Relaxed structures from a DFT study of these cases:
- Al on Zn's site with added H near the interface of amorphous HfO2 on amorphous InGaZn4O7
- Al on Zn's site near the interface of amorphous HfO2 on amorphous InGaZn4O7

They can include metastable forms and reference structures, such as a clean host or a free molecule. Learned potentials proposed many of the starting structures, and made any amorphous part.

A periodic cell (AlGa11Hf40In11O157Zn43, charge +1), relaxed in r2SCAN:
263
Lattice="11 0 0 0 11 0 0 0 26.5684" pbc="T T T"
O 4.377 8.591 0.123
O 2.932 6.465 0.648
O 10.937 7.108 0.55
In 1.471 2.517 0.827
O 6.744 8.953 0.931
O 9.703 9.483 0.893
Zn 0.132 10.786 1.037
Zn 7.318 7.099 1.107
O 6.152 5.54 1.313
Zn 5.885 1.782 1.436
Zn 2.839 8.354 1.429
O 1.276 4.474 1.466
O 1.842 9.953 1.454
O 5.158 10.966 1.514
In 7.967 10.495 1.584
O 10.85 1.573 2.006
Zn 4.404 6.016 1.965
Zn 3.308 0.05 2.119
Zn 10.161 7.922 2.179
O 7.787 1.432 2.288
O 2.614 1.85 2.459
Zn 5.503 9.142 2.515
O 5.401 3.217 2.61
Ga 9.286 2.35 2.745
O 8.88 4.116 2.668
Zn 6.908 4.362 2.688
O 8.409 7.254 2.782
O 4.201 7.797 2.882
Zn 1.458 5.169 3.214
O 3.442 5.404 3.599
O 7.021 9.955 3.591
Zn 0.968 1.825 3.699
In 3.715 3.199 3.733
O 0.101 6.507 3.658
O 10.235 9.16 3.936
O 3.969 10.576 3.985
In 9.03 5.702 4.1
Zn 5.757 0.223 4.402
O 1.695 3.506 4.432
Zn 8.18 8.665 4.42
O 9.933 1.858 4.49
O 7.07 4.904 4.614
Ga 3.586 7.034 4.604
O 2.163 8.361 4.614
Zn 10.11 10.931 4.708
Ga 0.38 7.945 4.79
O 5.006 2.05 5.044
O 1.254 0.301 5.098
Ga 2.726 10.046 5.156
Zn 6.341 3.372 5.444
O 8.261 7.21 5.685
O 5.009 7.393 5.741
O 10.024 4.944 5.838
Zn 1.021 4.659 5.903
Zn 9.53 3.053 6.057
Zn 6.501 6.163 6.073
O 8.883 10.414 6.128
O 2.341 6.082 6.176
O 5.982 10.839 6.418
O 0.065 7.928 6.617
Ga 1.16 1.327 6.655
O 7.737 2.457 6.691
Zn 4.676 1.337 6.796
Zn 5.294 8.979 6.823
Ga 7.664 0.555 6.893
O 0.407 2.958 6.918
O 5.328 4.504 6.852
O 3.279 9.553 6.889
In 9.444 6.516 7.307
O 2.842 1.194 7.423
Zn 3.708 5.353 7.38
Zn 10.147 9.549 7.371
Zn 1.986 7.7 7.486
O 0.128 0.234 7.74
O 7.569 5.621 7.992
In 6.549 3.751 8.432
O 5.231 2.083 8.527
Ga 2.682 10.539 8.48
O 3.456 6.898 8.647
O 6.175 8.396 8.555
O 7.725 0.378 8.711
Zn 0.556 3.77 8.718
O 10.628 5.466 8.677
O 2.501 4.162 8.924
O 9.395 8.401 8.852
O 1.565 9.108 8.882
Zn 3.299 2.42 9.206
Ga 0.187 0.824 9.488
Zn 4.411 8.368 9.537
Zn 5.801 0.621 9.634
O 4.222 10.337 9.614
In 6.801 6.574 9.694
In 7.742 9.488 9.701
O 10.507 2.477 9.832
O 2.003 0.835 9.854
O 5.343 5.047 10.042
In 3.148 5.654 10.342
In 0.09 8.827 10.308
Zn 8.357 1.466 10.439
O 7.38 3.202 10.426
Ga 10.46 5.895 10.429
O 10.038 10.708 10.399
O 1.006 6.904 10.729
O 8.617 6.112 10.847
O 4.075 2.212 11.038
O 7.039 0.055 11.072
O 6.844 8.143 11.146
Zn 5.567 3.502 11.338
O 3.979 7.486 11.372
In 3.402 0.102 11.531
Zn 8.525 4.308 11.613
O 10.601 4.556 11.709
Zn 10.801 2.615 11.781
Zn 2.239 8.082 11.995
O 1.675 9.927 11.963
O 9.963 8.515 12.095
O 2.563 4.829 12.214
O 9.177 1.536 12.338
Zn 9.724 10.581 12.333
Zn 2.805 2.79 12.418
Zn 8.317 7.407 12.438
Ga 5.34 8.109 12.546
O 4.875 9.892 12.56
Zn 6.546 10.868 12.934
O 1.097 1.921 12.977
Zn 0.793 5.429 13.031
O 5.237 4.02 13.205
O 6.543 7.001 13.439
O 3.765 1.017 13.461
O 8.294 4.123 13.531
O 1.327 7.329 13.52
Zn 1.186 10.983 13.723
O 6.622 1.649 13.823
Ga 8.355 2.29 13.874
Zn 3.664 5.03 13.875
Al 10.716 8.147 13.924
Zn 6.593 5.086 13.991
O 9.536 6.807 13.996
O 10.349 9.972 14.075
O 7.276 9.589 14.242
O 2.99 3.223 14.432
O 4.482 8.186 14.536
O 0.034 4.387 14.597
Zn 4.175 10.302 14.556
Hf 4.87 2.256 14.695
O 2.283 9.853 14.901
Hf 1.163 2.769 15.031
O 9.37 1.566 15.22
Hf 9.34 5.292 15.339
Hf 2.519 7.806 15.296
O 2.999 5.841 15.482
Hf 6.554 7.859 15.504
Hf 8.783 10.336 15.464
O 0.975 0.927 15.608
O 7.319 5.93 15.624
O 0.45 8.011 15.746
O 4.787 0.719 16.011
O 5.088 3.843 16.022
O 8.211 3.793 16.206
O 8.45 8.406 16.195
O 7.552 0.49 16.568
O 1.85 3.365 16.835
O 10.254 10.064 16.789
O 5.804 9.131 16.919
Hf 1.341 10.334 16.855
O 5.37 6.576 16.971
O 9.852 6.04 17.1
O 2.847 8.681 17.08
Hf 8.757 2.12 17.224
Hf 3.381 4.705 17.194
Hf 6.615 4.732 17.365
Hf 10.189 8.024 17.445
Hf 5.829 0.087 17.665
O 10.264 3.547 18.028
O 1.943 0.727 18.087
Hf 4.455 7.924 18.142
O 7.231 2.86 18.306
O 10.13 1.076 18.358
O 2.999 6.271 18.409
Hf 0.887 2.328 18.544
O 4.897 4.284 18.507
O 0.611 9.192 18.531
O 7.694 5.834 18.715
O 8.87 8.623 18.943
O 4.656 9.891 18.914
O 7.425 0.245 19.035
O 5.076 1.499 19.195
O 2.308 3.829 19.228
Hf 9.583 5.14 19.186
O 0.219 6.719 19.259
Hf 9.279 10.618 19.574
O 5.61 7.441 19.8
Hf 4.178 3.241 20.1
Hf 1.787 5.657 20.155
Hf 7.18 1.999 20.315
O 8.643 3.62 20.349
Hf 7.658 7.68 20.279
Hf 1.084 8.81 20.395
O 0.604 2.009 20.524
Hf 4.344 10.972 20.546
O 2.382 10.339 20.598
O 2.672 7.551 20.74
O 10.915 4.653 20.766
O 8.935 1.114 20.862
O 8.934 6.376 20.956
O 10.832 10.332 20.991
O 5.887 3.419 21.113
O 3.331 1.679 21.172
O 3.548 4.971 21.235
O 8.306 9.512 21.265
O 6.132 0.529 21.438
Hf 9.97 2.742 21.582
Hf 4.683 7.342 21.665
Hf 1.572 0.76 21.861
O 4.707 9.423 21.85
O 10.942 7.938 22.031
O 6.698 7.961 22.147
O 1.374 5.869 22.348
Hf 10.169 5.896 22.511
O 5.747 5.864 22.636
O 7.848 2.539 22.667
Hf 6.585 10.019 22.69
Hf 9.906 9.845 22.846
O 1.681 3.144 22.903
O 10.812 1.119 22.953
Hf 6.517 4.05 22.997
O 1.509 9.711 22.991
O 10.275 3.925 23.224
Hf 2.892 4.582 23.163
O 3.585 7.304 23.37
Hf 1.55 7.676 23.422
O 8.258 5.461 23.477
O 8.277 10.858 23.541
O 4.597 3.448 23.628
O 2.397 0.93 23.776
O 8.855 8.224 23.75
Hf 7.095 7.071 24.092
O 5.71 0.587 24.237
Hf 0.487 2.45 24.5
O 10.961 6.718 24.476
O 6.06 8.887 24.491
Hf 7.741 1.466 24.648
O 2.446 5.658 24.843
O 10.727 9.703 24.775
Hf 4.057 1.846 24.864
Zn 9.102 4.118 24.923
O 7.149 3.536 24.986
Hf 1.811 10.408 25.004
O 9.518 2.074 25.128
O 5.59 6.092 25.246
O 2.123 8.393 25.254
O 2.367 2.917 25.532
Hf 3.898 7.136 25.462
Hf 9.842 8.092 25.642
O 10.958 4.098 25.745
O 3.642 0.003 25.785
O 8.166 7.022 25.911
O 0.81 0.883 26.046
Hf 5.543 10.16 26.064
O 7.278 0.352 26.305
Zn 5.88 4.38 26.273
O 5.061 2.595 26.405
Hf 1.075 5.64 26.394

A periodic cell (AlGa11Hf40In11O157Zn43, charge +1), relaxed in HSE06:
263
Lattice="11 0 0 0 11 0 0 0 26.5684" pbc="T T T"
O 4.393 8.615 0.075
O 10.947 7.12 0.544
O 2.948 6.479 0.613
In 1.497 2.526 0.842
O 6.773 8.98 0.893
O 9.716 9.505 0.889
Zn 0.155 10.804 1.047
Zn 7.335 7.113 1.104
O 6.164 5.554 1.309
Zn 5.893 1.802 1.422
Zn 2.855 8.39 1.358
O 1.309 4.487 1.453
O 1.861 9.981 1.473
O 5.158 10.987 1.502
In 7.984 10.521 1.555
Zn 4.404 6.023 1.93
O 10.878 1.6 2.008
Zn 3.319 0.073 2.164
Zn 10.175 7.925 2.185
O 7.819 1.441 2.276
O 2.632 1.88 2.473
Zn 5.546 9.185 2.476
O 5.393 3.242 2.59
Ga 9.307 2.366 2.747
O 8.892 4.125 2.68
Zn 6.914 4.375 2.695
O 8.431 7.242 2.781
O 4.241 7.84 2.798
Zn 1.477 5.183 3.208
O 3.457 5.465 3.613
O 7.056 9.962 3.565
Zn 0.989 1.86 3.718
In 3.738 3.231 3.738
O 0.115 6.505 3.666
O 10.272 9.162 3.928
O 3.991 10.572 4.011
In 9.044 5.696 4.119
Zn 5.786 0.229 4.398
O 1.734 3.546 4.433
Zn 8.209 8.648 4.393
O 9.966 1.879 4.485
Ga 3.692 7.135 4.492
O 7.086 4.88 4.617
O 2.208 8.342 4.62
Zn 10.14 10.942 4.702
Ga 0.415 7.941 4.786
O 5.013 2.087 5.043
O 1.284 0.31 5.101
Ga 2.744 10.04 5.183
Zn 6.36 3.377 5.5
O 8.267 7.187 5.671
O 5.058 7.422 5.668
Zn 1.026 4.655 5.934
O 10.027 4.944 5.856
Zn 9.561 3.046 6.088
Zn 6.512 6.156 6.058
O 8.914 10.458 6.115
O 2.293 6.029 6.41
O 6.024 10.867 6.389
O 0.058 7.931 6.581
Ga 1.191 1.328 6.667
O 7.767 2.434 6.75
Zn 4.673 1.313 6.772
Zn 5.364 8.999 6.761
O 0.442 2.959 6.941
O 5.385 4.545 6.912
O 3.336 9.551 6.889
Ga 7.69 0.526 6.952
In 9.462 6.545 7.31
Zn 10.156 9.562 7.336
O 2.861 1.153 7.424
Zn 3.706 5.278 7.501
Zn 1.941 7.574 7.615
O 0.179 0.231 7.751
O 7.67 5.512 8.034
In 6.616 3.659 8.429
O 6.352 8.341 8.366
O 5.263 2.037 8.505
Ga 2.68 10.448 8.474
Zn 0.655 3.881 8.729
O 10.69 5.572 8.735
O 9.383 8.395 8.747
O 7.728 0.259 8.759
O 2.618 4.134 8.95
O 3.536 6.874 8.893
O 1.529 9.032 8.88
Zn 3.338 2.344 9.212
Ga 0.285 0.903 9.47
Zn 4.645 8.355 9.468
Zn 5.776 0.54 9.592
In 6.753 6.462 9.619
O 4.225 10.253 9.6
O 2.083 0.756 9.843
O 10.707 2.569 9.825
In 7.699 9.345 9.812
O 5.395 4.887 10.067
In 10.918 8.917 10.225
O 7.403 3.092 10.421
O 10.169 10.858 10.434
Zn 8.296 1.317 10.469
In 3.356 5.494 10.469
Ga 10.278 5.918 10.461
O 8.442 6.129 10.912
O 6.076 7.986 10.871
O 4.088 2.097 11.055
O 0.507 7.137 11.072
O 6.907 10.981 11.09
Zn 5.603 3.323 11.367
O 8.941 8.874 11.496
In 3.393 10.99 11.526
Zn 8.433 4.266 11.62
O 10.436 4.552 11.711
Zn 10.759 2.611 11.776
O 1.657 9.849 11.962
O 2.329 4.618 12.104
O 3.711 6.927 12.092
Zn 2.078 7.989 12.085
O 9.118 1.512 12.347
Zn 9.526 10.552 12.308
Zn 2.753 2.662 12.4
Zn 8.305 7.41 12.554
Ga 5.184 7.953 12.578
O 4.758 9.749 12.615
O 1.027 1.842 12.975
Zn 0.656 5.409 13.02
Zn 6.432 10.782 12.951
O 5.171 4.007 13.174
O 6.568 7.039 13.433
O 3.727 0.947 13.464
O 8.211 4.091 13.549
Zn 3.53 5.077 13.649
O 1.305 7.238 13.715
Zn 1.142 10.87 13.684
O 6.554 1.62 13.794
Ga 8.286 2.253 13.876
O 10.301 9.706 13.938
Zn 6.512 5.088 13.969
O 9.607 6.8 13.963
Al 10.82 8.022 14.345
O 7.234 9.599 14.303
O 2.956 3.196 14.402
O 10.959 4.301 14.601
Zn 4.112 10.276 14.597
Hf 4.816 2.243 14.68
O 4.537 8.192 14.717
O 2.222 9.736 14.909
Hf 1.136 2.696 14.985
O 9.317 1.494 15.197
Hf 9.282 5.235 15.335
O 3.049 5.765 15.422
Hf 2.626 7.736 15.39
Hf 6.545 7.854 15.544
Hf 8.785 10.295 15.451
O 0.967 0.847 15.567
O 7.283 5.898 15.602
O 4.787 0.697 16.017
O 5.085 3.791 16.03
O 0.543 7.91 15.978
O 8.194 3.748 16.206
O 8.492 8.351 16.166
O 7.568 0.421 16.597
O 10.29 9.979 16.721
O 1.818 3.312 16.803
Hf 1.338 10.29 16.872
O 5.382 6.575 16.998
O 5.868 9.103 17.018
Hf 3.363 4.645 17.13
O 9.804 6.002 17.08
O 2.884 8.713 17.143
Hf 8.733 2.077 17.234
Hf 6.592 4.718 17.367
Hf 10.166 7.976 17.538
Hf 5.833 0.075 17.678
O 10.235 3.502 18.035
O 1.927 0.715 18.073
Hf 4.476 7.922 18.183
O 10.127 1.026 18.328
O 7.232 2.861 18.314
O 2.968 6.237 18.328
Hf 0.881 2.315 18.524
O 4.874 4.281 18.483
O 0.547 9.224 18.606
O 7.683 5.822 18.713
O 8.817 8.659 18.945
O 4.67 9.899 18.95
O 7.434 0.283 19.052
O 5.077 1.507 19.205
O 2.295 3.82 19.189
Hf 9.557 5.108 19.174
O 0.173 6.691 19.194
Hf 9.28 10.631 19.605
O 5.622 7.434 19.825
Hf 4.168 3.257 20.082
Hf 1.792 5.675 20.079
Hf 7.176 2.017 20.332
Hf 7.656 7.689 20.294
O 8.635 3.631 20.366
Hf 1.118 8.871 20.443
O 0.598 2.024 20.516
Hf 4.359 0.006 20.56
O 2.705 7.564 20.64
O 2.395 10.387 20.619
O 10.914 4.667 20.75
O 8.939 1.139 20.87
O 8.947 6.389 20.932
O 10.837 10.371 21.024
O 5.874 3.447 21.1
O 3.333 1.71 21.173
O 3.507 4.965 21.198
O 8.316 9.526 21.283
O 6.136 0.55 21.452
Hf 9.977 2.757 21.582
Hf 4.681 7.39 21.674
Hf 1.574 0.809 21.87
O 4.721 9.451 21.861
O 10.944 7.968 22.034
O 6.704 7.978 22.15
O 1.372 5.915 22.314
Hf 10.182 5.902 22.472
O 5.713 5.896 22.633
O 7.82 2.561 22.661
Hf 6.601 10.036 22.697
O 1.666 3.165 22.913
Hf 9.905 9.875 22.863
O 10.817 1.152 22.963
Hf 6.5 4.085 22.979
O 1.529 9.72 22.986
Hf 2.872 4.611 23.128
O 10.265 3.954 23.212
O 8.245 5.498 23.438
O 3.553 7.338 23.351
Hf 1.517 7.69 23.452
O 8.281 10.895 23.545
O 4.577 3.485 23.619
O 2.405 0.956 23.771
O 8.841 8.278 23.776
Hf 7.106 7.096 24.099
O 5.714 0.617 24.241
Hf 0.477 2.475 24.518
O 10.939 6.733 24.47
O 6.07 8.916 24.476
Hf 7.73 1.508 24.637
O 2.426 5.692 24.811
O 10.753 9.702 24.767
Hf 4.054 1.88 24.859
Zn 9.097 4.157 24.902
O 7.146 3.577 24.961
Hf 1.825 10.434 24.991
O 9.507 2.114 25.123
O 5.593 6.126 25.238
O 2.123 8.418 25.265
Hf 3.898 7.158 25.432
O 2.361 2.933 25.549
Hf 9.843 8.111 25.649
O 10.952 4.128 25.736
O 3.649 0.032 25.768
O 8.183 7.015 25.905
O 0.815 0.9 26.037
Hf 5.552 10.194 26.049
O 7.277 0.393 26.3
Zn 5.891 4.409 26.263
O 5.073 2.621 26.386
Hf 1.08 5.649 26.387

A periodic cell (AlGa11Hf40In11O157Zn43, net moment 1 μB), relaxed in HSE06:
263
Lattice="11 0 0 0 11 0 0 0 26.5684" pbc="T T T"
O 4.376 8.602 0.091
O 10.934 7.108 0.533
O 2.938 6.462 0.623
In 1.493 2.508 0.846
O 6.75 8.964 0.912
O 9.704 9.492 0.876
Zn 7.331 7.104 1.114
Zn 0.144 10.791 1.056
O 6.158 5.547 1.306
Zn 5.895 1.785 1.427
O 1.284 4.468 1.446
Zn 2.862 8.367 1.422
O 1.865 9.97 1.43
O 5.154 10.972 1.503
In 7.972 10.497 1.573
O 10.874 1.584 2.005
Zn 4.411 6.026 1.962
Zn 3.313 0.06 2.161
Zn 10.168 7.911 2.182
O 7.821 1.427 2.268
O 2.632 1.866 2.467
Zn 5.525 9.152 2.52
O 5.397 3.231 2.573
Ga 9.305 2.358 2.749
O 8.896 4.118 2.665
Zn 6.915 4.366 2.694
O 8.426 7.235 2.776
O 4.213 7.809 2.85
Zn 1.47 5.167 3.198
O 3.453 5.42 3.597
O 0.116 6.507 3.641
O 7.046 9.952 3.568
Zn 0.987 1.85 3.719
In 3.745 3.215 3.737
O 10.263 9.164 3.907
O 3.991 10.571 4.006
In 9.05 5.691 4.114
Zn 5.787 0.233 4.4
O 1.731 3.534 4.421
Zn 8.214 8.659 4.415
O 9.966 1.878 4.483
O 7.099 4.875 4.609
Ga 3.616 7.042 4.596
O 2.189 8.35 4.579
Zn 10.145 10.941 4.705
Ga 0.404 7.946 4.767
O 5.029 2.081 5.034
O 1.279 0.299 5.092
Ga 2.742 10.026 5.172
Zn 6.383 3.369 5.502
O 8.288 7.181 5.663
O 5.066 7.402 5.665
O 10.067 4.954 5.846
Zn 1.069 4.676 5.912
Zn 9.586 3.056 6.091
Zn 6.529 6.149 6.063
O 8.907 10.419 6.098
O 2.408 6.085 6.26
O 6.021 10.856 6.39
O 0.096 7.928 6.574
Ga 1.199 1.33 6.656
O 7.789 2.42 6.737
Zn 5.377 8.981 6.742
Zn 4.689 1.325 6.772
Ga 7.701 0.511 6.939
O 0.479 2.978 6.927
O 5.398 4.532 6.904
O 3.301 9.485 6.885
In 9.482 6.546 7.309
Zn 10.178 9.56 7.33
O 2.872 1.114 7.397
Zn 3.728 5.292 7.489
Zn 2.021 7.661 7.538
O 0.149 0.261 7.733
O 7.688 5.51 8.015
In 6.639 3.648 8.42
O 6.361 8.336 8.355
O 5.258 2.039 8.511
Ga 2.691 10.456 8.473
Zn 0.658 3.878 8.721
O 10.704 5.572 8.739
O 9.396 8.396 8.738
O 7.735 0.257 8.752
O 2.627 4.147 8.911
O 3.518 6.886 8.859
O 1.522 9.062 8.877
Zn 3.346 2.358 9.211
Zn 4.653 8.355 9.441
Ga 0.286 0.909 9.46
Zn 5.79 0.53 9.575
In 6.761 6.454 9.604
O 4.23 10.254 9.598
O 2.088 0.779 9.832
O 10.707 2.575 9.826
In 7.706 9.342 9.801
O 5.384 4.899 10.07
In 10.918 8.913 10.215
O 7.403 3.096 10.434
O 10.181 10.864 10.437
Zn 8.301 1.323 10.463
In 3.344 5.507 10.45
Ga 10.287 5.916 10.463
O 8.447 6.134 10.915
O 6.07 7.987 10.859
O 4.077 2.112 11.067
O 0.51 7.141 11.088
O 6.916 10.984 11.089
Zn 5.597 3.339 11.36
In 3.406 0.005 11.522
O 8.944 8.877 11.498
Zn 8.432 4.271 11.624
O 10.434 4.556 11.724
Zn 10.759 2.614 11.773
O 1.677 9.867 11.981
O 2.319 4.631 12.101
O 3.712 6.921 12.119
Zn 2.082 8 12.084
Zn 9.529 10.556 12.301
O 9.122 1.516 12.355
Zn 2.743 2.681 12.399
Zn 8.308 7.408 12.545
Ga 5.192 7.96 12.551
O 4.762 9.754 12.626
Zn 6.438 10.788 12.946
O 1.024 1.857 12.99
Zn 0.658 5.424 13.018
O 5.175 4.012 13.187
O 6.565 7.056 13.437
O 3.728 0.955 13.481
O 8.218 4.104 13.566
Zn 3.536 5.109 13.629
O 1.306 7.258 13.723
Zn 1.15 10.885 13.685
O 6.556 1.623 13.806
Ga 8.286 2.261 13.872
O 10.299 9.719 13.947
Zn 6.514 5.103 13.964
O 9.603 6.812 13.973
Al 10.817 8.036 14.347
O 7.222 9.609 14.32
O 2.958 3.216 14.406
O 10.963 4.318 14.618
Zn 4.116 10.284 14.6
Hf 4.816 2.254 14.679
O 4.532 8.212 14.75
O 2.219 9.757 14.929
Hf 1.141 2.713 14.988
O 9.306 1.507 15.207
Hf 9.279 5.245 15.338
O 3.051 5.779 15.423
Hf 2.623 7.75 15.393
Hf 8.781 10.308 15.449
Hf 6.539 7.866 15.543
O 0.958 0.867 15.585
O 7.278 5.91 15.608
O 4.79 0.711 16.03
O 5.085 3.799 16.042
O 0.536 7.926 15.985
O 8.192 3.765 16.226
O 8.489 8.362 16.171
O 7.567 0.426 16.61
O 10.279 9.994 16.726
O 1.825 3.325 16.813
Hf 1.328 10.3 16.876
O 5.375 6.572 17.01
O 5.869 9.104 17.032
Hf 3.369 4.656 17.124
O 9.801 6.011 17.091
Hf 8.73 2.085 17.238
O 2.87 8.713 17.159
Hf 6.587 4.723 17.372
Hf 10.154 7.988 17.536
Hf 5.831 0.078 17.683
O 10.235 3.509 18.041
O 1.926 0.72 18.083
Hf 4.47 7.925 18.187
O 10.121 1.035 18.337
O 7.225 2.858 18.321
O 2.965 6.236 18.34
Hf 0.881 2.321 18.528
O 4.869 4.283 18.493
O 0.524 9.239 18.611
O 7.678 5.826 18.724
O 8.806 8.659 18.951
O 4.663 9.901 18.954
O 7.428 0.278 19.064
O 5.07 1.506 19.214
O 2.288 3.815 19.208
Hf 9.554 5.114 19.179
O 0.175 6.706 19.21
Hf 9.278 10.63 19.606
O 5.614 7.436 19.832
Hf 4.163 3.254 20.086
Hf 1.788 5.672 20.087
Hf 7.171 2.013 20.338
Hf 7.649 7.689 20.301
O 8.632 3.63 20.368
Hf 1.105 8.86 20.44
O 0.596 2.018 20.52
Hf 4.35 0.001 20.565
O 2.386 10.377 20.618
O 10.911 4.665 20.749
O 2.697 7.563 20.652
O 8.936 1.135 20.875
O 8.941 6.389 20.94
O 10.832 10.366 21.03
O 5.867 3.442 21.107
O 3.325 1.702 21.181
O 3.508 4.968 21.204
O 8.311 9.523 21.288
O 6.129 0.544 21.455
Hf 9.976 2.754 21.581
Hf 4.673 7.385 21.68
Hf 1.566 0.795 21.874
O 4.708 9.448 21.872
O 10.938 7.966 22.034
O 6.693 7.98 22.156
O 1.366 5.908 22.316
Hf 10.175 5.899 22.482
O 5.716 5.89 22.628
O 7.811 2.555 22.663
Hf 6.588 10.036 22.711
O 1.663 3.165 22.92
Hf 9.892 9.868 22.864
O 10.809 1.149 22.961
Hf 6.496 4.079 22.986
O 1.534 9.713 22.991
Hf 2.869 4.611 23.134
O 10.257 3.95 23.207
O 8.239 5.492 23.445
O 3.548 7.315 23.358
Hf 1.514 7.686 23.45
O 8.273 10.892 23.548
O 4.572 3.479 23.622
O 2.386 0.95 23.78
O 8.83 8.272 23.775
Hf 7.092 7.09 24.103
O 5.71 0.606 24.236
Hf 0.477 2.462 24.52
O 10.929 6.729 24.459
O 6.062 8.909 24.486
Hf 7.72 1.498 24.65
O 2.416 5.677 24.818
O 10.747 9.692 24.762
Hf 4.05 1.869 24.858
Zn 9.094 4.146 24.902
O 7.143 3.57 24.967
Hf 1.821 10.421 25.007
O 9.502 2.104 25.12
O 5.579 6.114 25.234
O 2.116 8.403 25.262
Hf 3.882 7.144 25.452
O 2.361 2.918 25.555
Hf 9.832 8.105 25.649
O 10.948 4.12 25.724
O 3.647 0.021 25.763
O 8.17 7.014 25.905
O 0.803 0.89 26.035
Hf 5.543 10.176 26.07
O 7.276 0.37 26.301
Zn 5.882 4.398 26.274
O 5.079 2.6 26.378
Hf 1.072 5.636 26.393
